Relaxed structures from a DFT study of the etch step (*O)3SiF + HCl(g) → (*O)2SiClF + *OH (HCl breaking the Si-O back bond) on α-cristobalite SiO2(101) with 4.9 single silanols per nm²

They can include metastable forms and reference structures, such as a clean host or a free molecule. Learned potentials proposed many of the starting structures, and made any amorphous part.

A slab (ClFH16O63Si32), relaxed in r2SCAN+rVV10 with the first 40 atoms held:
113
Lattice="12.8567 0 0 -2.0524 12.6918 0 0 0 22.5" pbc="T T F"
H 7.08 2.814 6
H 3.353 5.987 6
H -0.375 9.16 6
H 8.755 12.333 6
H 1.73 0.184 6.474
H 10.859 3.357 6.474
H 7.132 6.53 6.474
H 3.405 9.703 6.474
O 5.86 1.102 7.332
O 2.133 4.275 7.332
O 11.262 7.448 7.332
O 7.535 10.621 7.332
Si 6.589 2.542 7.355
Si 2.862 5.715 7.355
Si -0.866 8.888 7.355
Si 8.264 12.061 7.355
Si 2.254 0.295 7.843
O 9.267 0.518 7.774
Si 11.383 3.467 7.843
O 5.539 3.691 7.774
Si 7.656 6.64 7.843
O 1.812 6.864 7.774
Si 3.929 9.813 7.843
O 10.941 10.037 7.774
O 0 2.816 7.898
O 9.129 5.989 7.898
O 5.402 9.162 7.898
O 1.675 12.335 7.898
Si 5.232 0.017 8.345
O 2.383 1.84 8.29
Si 1.505 3.19 8.345
O 11.512 5.013 8.29
Si 10.634 6.363 8.345
O 7.785 8.186 8.29
Si 6.907 9.536 8.345
O 4.058 11.358 8.29
O 7.806 2.577 8.414
O 4.078 5.75 8.414
O 0.351 8.923 8.414
O 9.481 12.096 8.414
Si 9.108 1.721 8.848
O 10.408 2.678 8.862
Si 5.378 4.891 8.853
O 6.678 5.849 8.863
Si 1.649 8.065 8.853
O 2.953 9.02 8.865
Si 10.777 11.237 8.852
O -0.774 12.19 8.864
O 5.258 0.636 9.835
O 1.532 3.834 9.822
O 10.664 7.014 9.818
O 6.903 10.171 9.83
O 8.937 1.148 10.347
O 1.455 7.485 10.348
O 10.551 10.665 10.344
O 5.194 4.311 10.35
O 0.119 2.147 11.241
O 9.181 5.364 11.213
Si 4.59 0.408 11.283
Si 0.874 3.579 11.268
Si 9.984 6.77 11.254
O 5.47 8.537 11.304
Si 6.265 9.949 11.292
O 1.729 11.7 11.279
O 3.59 1.633 11.603
O -0.162 4.771 11.606
O 8.974 7.981 11.59
O 5.26 11.163 11.649
Si 9.436 1.391 11.869
Si 5.676 4.522 11.884
Si 1.922 7.685 11.886
Si 11.065 10.848 11.87
O -0.325 10.205 12.033
O 10.895 0.762 12.128
O 7.15 3.916 12.129
O 3.395 7.067 12.123
O 9.556 2.96 12.225
O 5.789 6.093 12.245
O 2.05 9.249 12.267
O -1.65 12.409 12.262
O 5.753 0.43 12.413
Si 12.449 1.108 12.377
O 2.037 3.617 12.393
Si 8.694 4.318 12.358
O 11.14 6.765 12.385
Si 4.934 7.45 12.38
O 7.443 9.97 12.394
Si 1.2 10.619 12.37
Si -0.399 5.9 12.746
Si 5.063 12.329 12.748
O 8.366 0.644 12.822
Si 3.355 2.751 12.754
O 4.629 3.744 12.841
O 0.873 6.896 12.83
Si 8.751 9.089 12.753
O 10.031 10.072 12.844
O -0.181 1.789 13.839
O 8.918 5.003 13.819
O 1.385 11.308 13.827
O 5.088 8.069 13.888
H 0.719 1.738 14.19
O 3.004 2.028 14.168
H 9.818 4.953 14.169
O -0.76 5.187 14.164
H 5.984 8.241 14.212
O 8.386 8.356 14.158
F 4.904 11.674 14.171
H 8.732 7.47 14.309
H 3.438 1.191 14.367
H -0.359 4.332 14.352
H 1.778 10.748 14.515
H 3.789 8.72 14.912
Cl 2.806 9.063 15.71

A slab (ClFH16O63Si32), relaxed in r2SCAN+rVV10 with the first 40 atoms held:
113
Lattice="12.8567 0 0 -2.0524 12.6918 0 0 0 22.5" pbc="T T F"
H 7.08 2.814 6
H 3.353 5.987 6
H -0.375 9.16 6
H 8.755 12.333 6
H 1.73 0.184 6.474
H 10.859 3.357 6.474
H 7.132 6.53 6.474
H 3.405 9.703 6.474
O 5.86 1.102 7.332
O 2.133 4.275 7.332
O 11.262 7.448 7.332
O 7.535 10.621 7.332
Si 6.589 2.542 7.355
Si 2.862 5.715 7.355
Si -0.866 8.888 7.355
Si 8.264 12.061 7.355
Si 2.254 0.295 7.843
O 9.267 0.518 7.774
Si 11.383 3.467 7.843
O 5.539 3.691 7.774
Si 7.656 6.64 7.843
O 1.812 6.864 7.774
Si 3.929 9.813 7.843
O 10.941 10.037 7.774
O 0 2.816 7.898
O 9.129 5.989 7.898
O 5.402 9.162 7.898
O 1.675 12.335 7.898
Si 5.232 0.017 8.345
O 2.383 1.84 8.29
Si 1.505 3.19 8.345
O 11.512 5.013 8.29
Si 10.634 6.363 8.345
O 7.785 8.186 8.29
Si 6.907 9.536 8.345
O 4.058 11.358 8.29
O 7.806 2.577 8.414
O 4.078 5.75 8.414
O 0.351 8.923 8.414
O 9.481 12.096 8.414
Si 9.11 1.723 8.847
Si 10.777 11.237 8.85
O 10.409 2.679 8.863
Si 5.377 4.891 8.853
O 6.679 5.848 8.863
Si 1.648 8.063 8.854
O 2.951 9.021 8.864
O -0.773 12.188 8.866
O 5.237 0.633 9.841
O 1.538 3.844 9.815
O 10.676 7.016 9.816
O 6.906 10.167 9.834
O 5.198 4.3 10.346
O 1.448 7.483 10.347
O 10.543 10.662 10.34
O 8.949 1.155 10.352
O 0.163 2.122 11.226
O 9.206 5.349 11.198
Si 4.6 0.406 11.305
Si 0.889 3.569 11.259
Si 10.002 6.758 11.252
O 5.477 8.524 11.302
Si 6.281 9.924 11.3
O 1.778 11.676 11.321
O -0.171 4.739 11.601
O 8.986 7.962 11.592
O 3.593 1.613 11.665
O 5.284 11.146 11.672
Si 9.468 1.394 11.868
Si 5.694 4.519 11.875
Si 1.936 7.654 11.883
Si 11.071 10.831 11.86
O -0.32 10.173 12.001
O 10.928 0.768 12.121
O 7.17 3.905 12.107
O 3.411 7.039 12.084
O 9.578 2.959 12.239
O 5.812 6.086 12.228
Si 8.708 4.315 12.347
O 2.04 9.212 12.299
O -1.631 12.387 12.264
O 5.793 0.442 12.406
Si 12.487 1.097 12.372
O 2.055 3.629 12.373
O 11.159 6.751 12.382
Si 4.943 7.439 12.392
O 7.463 9.946 12.4
Si 1.198 10.586 12.369
Si -0.389 5.871 12.742
Si 5.097 12.337 12.735
O 8.409 0.633 12.827
Si 3.365 2.773 12.781
O 4.659 3.739 12.843
O 0.894 6.851 12.827
Si 8.77 9.065 12.761
O 10.047 10.056 12.844
O -0.133 1.785 13.829
O 8.922 5.019 13.803
O 1.348 11.298 13.821
O 5.064 8.038 13.889
H 0.776 1.759 14.164
O 2.964 2.144 14.22
H 9.82 4.967 14.159
O -0.752 5.159 14.161
H 5.945 8.2 14.244
O 8.449 8.327 14.171
F 4.912 11.719 14.187
H -0.374 4.288 14.33
H 8.706 7.402 14.258
H 1.17 10.797 14.619
H 3.577 1.567 14.697
H 3.567 12.452 15.376
Cl 4.928 0.443 16.225

A slab (ClFH16O63Si32), relaxed in r2SCAN+rVV10 with the first 40 atoms held:
113
Lattice="12.8567 0 0 -2.0524 12.6918 0 0 0 22.5" pbc="T T F"
H 7.08 2.814 6
H 3.353 5.987 6
H -0.375 9.16 6
H 8.755 12.333 6
H 1.73 0.184 6.474
H 10.859 3.357 6.474
H 7.132 6.53 6.474
H 3.405 9.703 6.474
O 5.86 1.102 7.332
O 2.133 4.275 7.332
O 11.262 7.448 7.332
O 7.535 10.621 7.332
Si 6.589 2.542 7.355
Si 2.862 5.715 7.355
Si -0.866 8.888 7.355
Si 8.264 12.061 7.355
Si 2.254 0.295 7.843
O 9.267 0.518 7.774
Si 11.383 3.467 7.843
O 5.539 3.691 7.774
Si 7.656 6.64 7.843
O 1.812 6.864 7.774
Si 3.929 9.813 7.843
O 10.941 10.037 7.774
O 0 2.816 7.898
O 9.129 5.989 7.898
O 5.402 9.162 7.898
O 1.675 12.335 7.898
Si 5.232 0.017 8.345
O 2.383 1.84 8.29
Si 1.505 3.19 8.345
O 11.512 5.013 8.29
Si 10.634 6.363 8.345
O 7.785 8.186 8.29
Si 6.907 9.536 8.345
O 4.058 11.358 8.29
O 7.806 2.577 8.414
O 4.078 5.75 8.414
O 0.351 8.923 8.414
O 9.481 12.096 8.414
Si 9.108 1.721 8.849
Si 5.378 4.893 8.848
O 10.408 2.678 8.863
O 6.68 5.848 8.864
Si 1.649 8.064 8.852
O 2.952 9.019 8.864
Si 10.778 11.237 8.852
O -0.774 12.191 8.864
O 5.237 0.637 9.838
O 1.538 3.84 9.818
O 10.669 7.014 9.818
O 6.91 10.171 9.83
O 8.938 1.151 10.35
O 5.202 4.301 10.344
O 1.446 7.477 10.343
O 10.561 10.663 10.344
O 0.149 2.142 11.245
O 9.21 5.358 11.222
Si 4.601 0.407 11.303
Si 0.892 3.58 11.267
Si 10.005 6.769 11.261
O 5.48 8.54 11.305
Si 6.281 9.944 11.297
O 1.766 11.685 11.319
O -0.15 4.762 11.613
O 8.991 7.973 11.604
O 3.603 1.628 11.655
O 5.283 11.166 11.656
Si 9.458 1.382 11.867
Si 5.711 4.537 11.86
Si 1.95 7.661 11.872
Si 11.084 10.843 11.867
O -0.305 10.198 12.026
O 10.921 0.755 12.101
O 7.175 3.912 12.126
O 3.42 7.03 12.066
O 9.58 2.95 12.228
O 5.823 6.1 12.219
O 2.081 9.224 12.259
O -1.623 12.404 12.258
O 5.789 0.443 12.404
Si 12.472 1.099 12.372
O 2.068 3.631 12.378
Si 8.723 4.309 12.361
O 11.168 6.767 12.384
Si 4.945 7.45 12.385
O 7.464 9.965 12.395
Si 1.219 10.584 12.382
Si -0.376 5.897 12.75
O 8.403 0.631 12.834
Si 3.379 2.779 12.774
O 4.689 3.745 12.848
O 0.906 6.879 12.831
Si 8.771 9.087 12.763
O 10.051 10.074 12.843
Si 5.089 12.332 12.753
O -0.174 1.776 13.838
O 8.931 4.985 13.828
O 5.045 8.035 13.888
O 1.328 11.194 13.882
H 0.7 1.669 14.234
O 3.033 2.161 14.231
H 9.825 4.931 14.192
O -0.738 5.19 14.171
H 5.916 8.244 14.243
O 8.435 8.367 14.178
F 4.895 11.671 14.172
H 8.756 7.47 14.316
H 5.909 2.981 14.377
H -0.327 4.341 14.366
H 2.057 10.904 14.434
H 3.736 1.737 14.736
Cl 6.21 2.187 15.349

A slab (ClFH16O63Si32), relaxed in r2SCAN+rVV10 with the first 40 atoms held:
113
Lattice="12.8567 0 0 -2.0524 12.6918 0 0 0 22.5" pbc="T T F"
H 7.08 2.814 6
H 3.353 5.987 6
H -0.375 9.16 6
H 8.755 12.333 6
H 1.73 0.184 6.474
H 10.859 3.357 6.474
H 7.132 6.53 6.474
H 3.405 9.703 6.474
O 5.86 1.102 7.332
O 2.133 4.275 7.332
O 11.262 7.448 7.332
O 7.535 10.621 7.332
Si 6.589 2.542 7.355
Si 2.862 5.715 7.355
Si -0.866 8.888 7.355
Si 8.264 12.061 7.355
Si 2.254 0.295 7.843
O 9.267 0.518 7.774
Si 11.383 3.467 7.843
O 5.539 3.691 7.774
Si 7.656 6.64 7.843
O 1.812 6.864 7.774
Si 3.929 9.813 7.843
O 10.941 10.037 7.774
O 0 2.816 7.898
O 9.129 5.989 7.898
O 5.402 9.162 7.898
O 1.675 12.335 7.898
Si 5.232 0.017 8.345
O 2.383 1.84 8.29
Si 1.505 3.19 8.345
O 11.512 5.013 8.29
Si 10.634 6.363 8.345
O 7.785 8.186 8.29
Si 6.907 9.536 8.345
O 4.058 11.358 8.29
O 7.806 2.577 8.414
O 4.078 5.75 8.414
O 0.351 8.923 8.414
O 9.481 12.096 8.414
Si 9.107 1.723 8.846
Si 5.373 4.891 8.849
O 10.409 2.675 8.866
O 6.68 5.842 8.865
Si 1.651 8.065 8.852
O 2.953 9.023 8.863
Si 10.777 11.237 8.852
O -0.773 12.189 8.865
O 5.27 0.64 9.834
O 1.532 3.838 9.82
O 10.686 6.988 9.83
O 6.92 10.165 9.834
O 5.143 4.296 10.331
O 1.464 7.495 10.348
O 10.552 10.669 10.346
O 8.926 1.162 10.355
O 0.161 2.128 11.243
Si 4.623 0.395 11.287
Si 0.899 3.571 11.275
O 9.221 5.349 11.254
Si 10.049 6.742 11.288
O 5.54 8.493 11.311
Si 6.319 9.907 11.307
O 1.787 11.674 11.279
O 3.61 1.596 11.633
O -0.146 4.743 11.639
O 9.042 7.958 11.617
O 5.313 11.124 11.681
Si 5.682 4.479 11.846
Si 9.457 1.389 11.864
Si 1.973 7.674 11.876
Si 11.092 10.84 11.863
O 7.153 3.822 11.974
O -0.294 10.191 11.991
O 10.914 0.753 12.087
O 3.446 7.049 12.063
O 5.829 6.038 12.227
O 9.549 2.941 12.292
Si 8.656 4.294 12.336
O 2.085 9.235 12.292
Si 1.226 10.597 12.35
O -1.627 12.399 12.269
O 5.802 0.41 12.402
Si 12.467 1.096 12.37
O 2.08 3.607 12.377
O 11.201 6.721 12.416
Si 4.983 7.409 12.391
O 7.505 9.944 12.401
O 8.402 0.629 12.848
Si 3.379 2.734 12.766
O 4.672 3.702 12.843
Si -0.32 5.877 12.793
O 0.93 6.9 12.828
Si 8.811 9.065 12.776
Si 5.095 12.296 12.756
O 10.084 10.063 12.858
O -0.23 1.778 13.838
O 8.774 5.033 13.78
O 1.375 11.322 13.802
O 5.102 7.998 13.891
H 0.667 1.827 14.195
O 3.006 2.035 14.187
H 5.982 8.165 14.246
O 8.48 8.34 14.19
F 4.939 11.697 14.203
H 12.15 4.282 14.307
O -0.443 5.205 14.256
H 8.822 7.448 14.316
H 3.444 1.206 14.404
H 8.21 1.637 14.511
H 8.565 4.481 14.544
H 1.474 10.76 14.574
Cl 7.907 2.371 15.537

A slab (ClFH16O63Si32), relaxed in r2SCAN+rVV10 with the first 40 atoms held:
113
Lattice="12.8567 0 0 -2.0524 12.6918 0 0 0 22.5" pbc="T T F"
H 7.08 2.814 6
H 3.353 5.987 6
H -0.375 9.16 6
H 8.755 12.333 6
H 1.73 0.184 6.474
H 10.859 3.357 6.474
H 7.132 6.53 6.474
H 3.405 9.703 6.474
O 5.86 1.102 7.332
O 2.133 4.275 7.332
O 11.262 7.448 7.332
O 7.535 10.621 7.332
Si 6.589 2.542 7.355
Si 2.862 5.715 7.355
Si -0.866 8.888 7.355
Si 8.264 12.061 7.355
Si 2.254 0.295 7.843
O 9.267 0.518 7.774
Si 11.383 3.467 7.843
O 5.539 3.691 7.774
Si 7.656 6.64 7.843
O 1.812 6.864 7.774
Si 3.929 9.813 7.843
O 10.941 10.037 7.774
O 0 2.816 7.898
O 9.129 5.989 7.898
O 5.402 9.162 7.898
O 1.675 12.335 7.898
Si 5.232 0.017 8.345
O 2.383 1.84 8.29
Si 1.505 3.19 8.345
O 11.512 5.013 8.29
Si 10.634 6.363 8.345
O 7.785 8.186 8.29
Si 6.907 9.536 8.345
O 4.058 11.358 8.29
O 7.806 2.577 8.414
O 4.078 5.75 8.414
O 0.351 8.923 8.414
O 9.481 12.096 8.414
Si 9.106 1.72 8.848
O 10.407 2.673 8.866
Si 5.378 4.892 8.853
O 6.678 5.848 8.861
Si 1.65 8.065 8.856
O 2.952 9.022 8.861
Si 10.779 11.238 8.852
O -0.773 12.192 8.862
O 5.286 0.627 9.847
O 1.513 3.853 9.812
O 10.638 7.03 9.814
O 6.953 10.148 9.827
O 8.904 1.121 10.346
O 5.194 4.295 10.341
O 1.455 7.509 10.359
O 10.577 10.678 10.351
H 5.333 11.945 10.782
O 0 2.251 11.232
Si 0.81 3.654 11.245
O 9.046 5.516 11.239
Si 9.924 6.876 11.249
Si 4.555 0.488 11.28
Si 6.215 9.99 11.258
O 1.749 11.756 11.334
O 5.434 8.579 11.355
O 5.151 11.211 11.381
O 3.499 1.698 11.493
O -0.193 4.881 11.548
O 8.971 8.138 11.56
Si 9.39 1.487 11.856
Si 5.638 4.538 11.882
Si 1.905 7.729 11.903
Si 11.04 10.942 11.882
O 9.551 3.078 12.048
O -0.348 10.329 12.129
O 10.822 0.834 12.182
O 7.111 3.929 12.159
O 5.744 6.108 12.212
O 3.366 7.106 12.163
O -1.698 12.519 12.204
Si 8.649 4.39 12.338
O 2.014 9.297 12.278
Si 12.382 1.199 12.376
O 1.965 3.668 12.379
O 11.08 6.835 12.384
Si 4.913 7.479 12.434
O 7.366 10.081 12.391
Si 1.197 10.678 12.417
O 5.653 0.665 12.454
Si 3.282 2.781 12.69
Si -0.449 5.974 12.719
Si 8.693 9.225 12.736
O 4.568 3.754 12.81
O 0.821 6.967 12.836
O 8.293 0.867 12.863
O 9.97 10.215 12.852
Si 6.854 0.62 13.508
O -0.21 1.862 13.838
O 8.921 4.964 13.831
O 5.088 8.032 13.941
O 1.367 11.327 13.903
O 2.913 2.017 14.08
H 9.841 4.952 14.131
O -0.813 5.22 14.116
O 8.341 8.479 14.137
H 0.704 1.817 14.155
H 5.984 8.223 14.246
H 3.345 1.182 14.287
H -0.384 4.379 14.305
H 8.812 7.673 14.366
H 2.168 11.092 14.383
F 6.577 1.765 14.554
Cl 4.765 11.578 14.567

A slab (ClFH16O63Si32), relaxed in r2SCAN+rVV10 with the first 40 atoms held:
113
Lattice="12.8567 0 0 -2.0524 12.6918 0 0 0 22.5" pbc="T T F"
H 7.08 2.814 6
H 3.353 5.987 6
H -0.375 9.16 6
H 8.755 12.333 6
H 1.73 0.184 6.474
H 10.859 3.357 6.474
H 7.132 6.53 6.474
H 3.405 9.703 6.474
O 5.86 1.102 7.332
O 2.133 4.275 7.332
O 11.262 7.448 7.332
O 7.535 10.621 7.332
Si 6.589 2.542 7.355
Si 2.862 5.715 7.355
Si -0.866 8.888 7.355
Si 8.264 12.061 7.355
Si 2.254 0.295 7.843
O 9.267 0.518 7.774
Si 11.383 3.467 7.843
O 5.539 3.691 7.774
Si 7.656 6.64 7.843
O 1.812 6.864 7.774
Si 3.929 9.813 7.843
O 10.941 10.037 7.774
O 0 2.816 7.898
O 9.129 5.989 7.898
O 5.402 9.162 7.898
O 1.675 12.335 7.898
Si 5.232 0.017 8.345
O 2.383 1.84 8.29
Si 1.505 3.19 8.345
O 11.512 5.013 8.29
Si 10.634 6.363 8.345
O 7.785 8.186 8.29
Si 6.907 9.536 8.345
O 4.058 11.358 8.29
O 7.806 2.577 8.414
O 4.078 5.75 8.414
O 0.351 8.923 8.414
O 9.481 12.096 8.414
Si 10.779 11.239 8.85
Si 9.106 1.719 8.85
O 10.406 2.677 8.861
Si 5.378 4.89 8.854
O 6.679 5.845 8.863
Si 1.649 8.065 8.854
O 2.953 9.024 8.872
O -0.771 12.19 8.864
O 5.261 0.642 9.837
O 1.523 3.842 9.817
O 10.642 7.014 9.821
O 6.92 10.147 9.832
O 8.929 1.14 10.347
O 5.182 4.296 10.344
O 10.579 10.671 10.347
O 1.448 7.505 10.356
O 0.044 2.193 11.224
O 9.103 5.438 11.244
Si 4.589 0.438 11.282
Si 0.836 3.605 11.251
Si 9.952 6.818 11.264
O 5.586 8.359 11.27
Si 6.219 9.857 11.258
O 1.887 11.647 11.335
O 3.456 1.565 11.538
H 4.14 10.571 11.471
O 5.031 10.934 11.518
O -0.176 4.818 11.576
O 8.979 8.06 11.594
Si 9.42 1.426 11.86
Si 5.655 4.438 11.889
Si 1.934 7.676 11.893
Si 11.063 10.904 11.874
O 9.586 3.009 12.14
O 7.142 3.839 12.096
O 3.404 7.053 12.09
O -0.313 10.288 12.077
O 10.86 0.769 12.155
O -1.657 12.472 12.234
Si 8.666 4.323 12.341
O 5.749 5.977 12.341
O 2.059 9.242 12.301
O 5.687 0.638 12.447
Si 12.41 1.15 12.372
O 1.999 3.613 12.379
O 11.119 6.793 12.388
Si 4.955 7.379 12.407
O 7.383 10.033 12.368
Si 1.223 10.621 12.414
Si 3.283 2.686 12.708
Si -0.418 5.924 12.736
Si 8.71 9.182 12.738
O 4.607 3.605 12.797
O 0.864 6.909 12.834
O 10 10.16 12.838
O 8.343 0.748 12.854
Si 6.893 0.6 13.496
O -0.203 1.833 13.83
O 8.866 4.942 13.831
O 5.067 8.061 13.868
O 1.343 11.286 13.896
O 2.9 1.957 14.114
O -0.768 5.191 14.145
H 0.705 1.789 14.162
H 9.764 4.899 14.186
H 5.949 8.259 14.207
O 8.352 8.474 14.157
H 3.273 1.089 14.297
H -0.377 4.326 14.311
H 8.786 7.646 14.379
H 2.17 11.134 14.368
F 6.664 1.797 14.495
Cl 4.717 11.61 14.637

A slab (ClFH16O63Si32), relaxed in r2SCAN+rVV10 with the first 40 atoms held:
113
Lattice="12.8567 0 0 -2.0524 12.6918 0 0 0 22.5" pbc="T T F"
H 7.08 2.814 6
H 3.353 5.987 6
H -0.375 9.16 6
H 8.755 12.333 6
H 1.73 0.184 6.474
H 10.859 3.357 6.474
H 7.132 6.53 6.474
H 3.405 9.703 6.474
O 5.86 1.102 7.332
O 2.133 4.275 7.332
O 11.262 7.448 7.332
O 7.535 10.621 7.332
Si 6.589 2.542 7.355
Si 2.862 5.715 7.355
Si -0.866 8.888 7.355
Si 8.264 12.061 7.355
Si 2.254 0.295 7.843
O 9.267 0.518 7.774
Si 11.383 3.467 7.843
O 5.539 3.691 7.774
Si 7.656 6.64 7.843
O 1.812 6.864 7.774
Si 3.929 9.813 7.843
O 10.941 10.037 7.774
O 0 2.816 7.898
O 9.129 5.989 7.898
O 5.402 9.162 7.898
O 1.675 12.335 7.898
Si 5.232 0.017 8.345
O 2.383 1.84 8.29
Si 1.505 3.19 8.345
O 11.512 5.013 8.29
Si 10.634 6.363 8.345
O 7.785 8.186 8.29
Si 6.907 9.536 8.345
O 4.058 11.358 8.29
O 7.806 2.577 8.414
O 4.078 5.75 8.414
O 0.351 8.923 8.414
O 9.481 12.096 8.414
Si 9.105 1.719 8.849
O 10.407 2.671 8.865
Si 5.376 4.892 8.853
O 6.677 5.847 8.863
Si 1.649 8.067 8.856
O 2.953 9.021 8.861
Si 10.78 11.238 8.85
O -0.771 12.192 8.861
O 5.298 0.624 9.846
O 1.525 3.852 9.811
O 10.623 7.02 9.819
O 6.965 10.14 9.832
O 8.902 1.112 10.343
O 5.175 4.301 10.341
O 10.58 10.681 10.347
O 1.443 7.528 10.364
H 5.345 11.908 10.81
O 0.011 2.237 11.211
Si 0.822 3.639 11.242
Si 4.571 0.456 11.276
O 9.064 5.502 11.281
Si 9.936 6.867 11.273
O 5.433 8.555 11.342
Si 6.244 9.955 11.265
O 1.794 11.708 11.312
O 5.18 11.176 11.415
O 3.499 1.645 11.501
O -0.177 4.862 11.554
O 8.983 8.127 11.592
Si 9.403 1.469 11.851
Si 5.634 4.501 11.883
Si 1.908 7.714 11.906
Si 11.056 10.943 11.873
O 9.554 3.056 12.057
O 7.109 3.885 12.116
O 3.374 7.083 12.12
O -0.331 10.317 12.099
O 10.837 0.81 12.158
O -1.666 12.52 12.198
O 5.736 6.066 12.259
O 2.029 9.275 12.33
Si 12.394 1.189 12.359
O 1.979 3.634 12.374
Si 8.638 4.361 12.351
O 11.114 6.825 12.379
Si 4.921 7.446 12.411
O 7.37 10.014 12.419
Si 1.208 10.662 12.409
O 5.671 0.628 12.451
Si 3.283 2.734 12.694
Si -0.433 5.95 12.732
O 4.575 3.7 12.808
O 0.844 6.94 12.844
Si 8.738 9.213 12.783
O 9.988 10.237 12.847
O 8.316 0.826 12.862
Si 6.873 0.602 13.499
O -0.215 1.868 13.818
O 8.811 4.886 13.868
O 5.217 7.964 13.923
O 1.349 11.363 13.878
O 2.918 1.964 14.082
O -0.781 5.194 14.126
H 5.034 8.883 14.135
H 3.259 1.073 14.222
H 0.693 1.825 14.15
H 9.699 5.097 14.181
O 8.626 8.524 14.237
H -0.452 4.298 14.257
H 7.847 7.991 14.424
H 2.137 11.149 14.388
F 6.6 1.741 14.549
Cl 4.762 11.568 14.602

A slab (ClFH16O63Si32), relaxed in r2SCAN+rVV10 with the first 40 atoms held:
113
Lattice="12.8567 0 0 -2.0524 12.6918 0 0 0 22.5" pbc="T T F"
H 7.08 2.814 6
H 3.353 5.987 6
H -0.375 9.16 6
H 8.755 12.333 6
H 1.73 0.184 6.474
H 10.859 3.357 6.474
H 7.132 6.53 6.474
H 3.405 9.703 6.474
O 5.86 1.102 7.332
O 2.133 4.275 7.332
O 11.262 7.448 7.332
O 7.535 10.621 7.332
Si 6.589 2.542 7.355
Si 2.862 5.715 7.355
Si -0.866 8.888 7.355
Si 8.264 12.061 7.355
Si 2.254 0.294 7.843
O 9.266 0.518 7.774
Si 11.383 3.467 7.843
O 5.539 3.691 7.774
Si 7.656 6.64 7.843
O 1.812 6.864 7.774
Si 3.929 9.813 7.843
O 10.942 10.037 7.774
O 0 2.816 7.898
O 9.129 5.989 7.898
O 5.402 9.162 7.898
O 1.675 12.335 7.898
Si 5.232 0.017 8.345
O 2.383 1.84 8.29
Si 1.505 3.19 8.345
O 11.512 5.013 8.29
Si 10.634 6.363 8.345
O 7.785 8.186 8.29
Si 6.907 9.536 8.345
O 4.058 11.358 8.29
O 7.806 2.577 8.414
O 4.078 5.75 8.414
O 0.351 8.923 8.414
O 9.48 12.096 8.414
Si 5.379 4.894 8.847
Si 10.779 11.238 8.849
Si 9.105 1.716 8.86
O 10.409 2.67 8.865
O 6.68 5.851 8.864
Si 1.651 8.065 8.854
O 2.952 9.024 8.865
O -0.772 12.19 8.866
O 5.243 0.678 9.809
O 1.558 3.825 9.825
O 10.714 6.986 9.826
O 6.813 10.22 9.814
O 5.21 4.305 10.342
O 1.479 7.483 10.349
O 10.566 10.657 10.339
O 8.924 1.153 10.372
O 0.221 2.074 11.239
O 9.301 5.255 11.196
Si 4.687 0.491 11.305
Si 0.929 3.528 11.275
Si 10.096 6.664 11.275
Si 6.437 9.889 11.348
O 5.692 8.456 11.374
O 2.107 11.679 11.506
O 3.515 1.579 11.589
O -0.129 4.687 11.634
O 9.065 7.822 11.668
O -0.123 10.263 11.794
Si -1.642 10.794 11.818
Si 9.516 1.343 11.872
Si 5.737 4.471 11.863
Si 2.034 7.63 11.865
O 10.976 0.688 12.02
O 7.212 3.807 12.041
O 3.524 7.02 12
O 5.509 11.011 12.092
H 6.427 1.588 12.221
O 7.805 9.967 12.184
O 5.89 0.798 12.348
O 9.644 2.9 12.259
Si 8.751 4.239 12.333
O 5.885 6.011 12.296
O 2.164 9.176 12.309
O -1.575 12.338 12.287
Si 12.517 1.032 12.354
O 2.087 3.609 12.406
O 11.259 6.69 12.396
Si 5.041 7.39 12.413
Si 1.341 10.562 12.397
Si 3.387 2.714 12.746
Si 8.968 9.021 12.747
O 4.712 3.644 12.802
Si -0.28 5.834 12.77
O 1.017 6.8 12.814
O 10.331 9.889 12.827
O 8.505 0.651 12.933
Si 5.862 11.916 13.389
O -0.184 1.711 13.825
O 8.888 4.939 13.797
O 5.079 7.978 13.919
O 1.188 11.071 13.93
H 0.675 1.59 14.249
O 3.061 2.049 14.194
H 9.761 4.874 14.204
O -0.613 5.166 14.214
O 8.513 8.427 14.188
H 5.938 8.172 14.311
F 6.979 11.246 14.288
H -0.182 4.335 14.434
H 8.776 7.523 14.384
H 3.666 1.385 14.533
H 1.971 10.988 14.481
Cl 4.351 11.987 14.763
